Relaxed surfaces of ScRu2Si2 (I4/mmm)

Miller indices refer to the conventional cell with roughly a = 4.1 Å, c = 9.4 Å. A slab's termination, or an adsorbate's site, needn't be the most stable one. Unless it was free, the lattice is the bulk crystal's, which may come from another functional.

A (001) slab (8 Ru, 4 Sc and 8 Si atoms), relaxed in RPBE:
20
Lattice="5.8783 0 0 0 5.8783 0 0 0 24.2692" pbc="T T F"
Sc 0 0 8.029
Si 2.939 0 8.608
Si 0 2.939 8.608
Ru 1.488 1.488 9.776
Ru 4.391 1.488 9.776
Ru 1.488 4.391 9.776
Ru 4.391 4.391 9.776
Si 0 0 10.911
Si 2.939 2.939 10.963
Sc 2.939 0 12.135
Sc 0 2.939 12.135
Si 0 0 13.306
Si 2.939 2.939 13.358
Ru 1.452 1.452 14.493
Ru 4.427 1.452 14.493
Ru 1.452 4.427 14.493
Ru 4.427 4.427 14.493
Si 2.939 0 15.661
Si 0 2.939 15.661
Sc 2.939 2.939 16.24

A (001) slab with H added as an adsorbate (1 H, 8 Ru, 4 Sc and 8 Si atoms), relaxed in RPBE with the first 13 atoms held:
21
Lattice="5.8783 0 0 0 5.8783 0 0 0 24.2692" pbc="T T F"
Sc 0 0 6.779
Si 2.939 0 7.358
Si 0 2.939 7.358
Ru 1.488 1.488 8.526
Ru 4.391 1.488 8.526
Ru 1.488 4.391 8.526
Ru 4.391 4.391 8.526
Si 0 0 9.661
Si 2.939 2.939 9.713
Sc 2.939 0 10.885
Sc 0 2.939 10.885
Si 0 0 12.056
Si 2.939 2.939 12.108
Ru 1.461 1.442 13.255
Ru 4.417 1.442 13.253
Ru 1.461 4.436 13.255
Ru 4.417 4.436 13.253
Si 5.878 2.939 14.425
Si 2.939 0 14.452
Sc 2.943 2.939 14.988
H 5.865 2.939 15.982
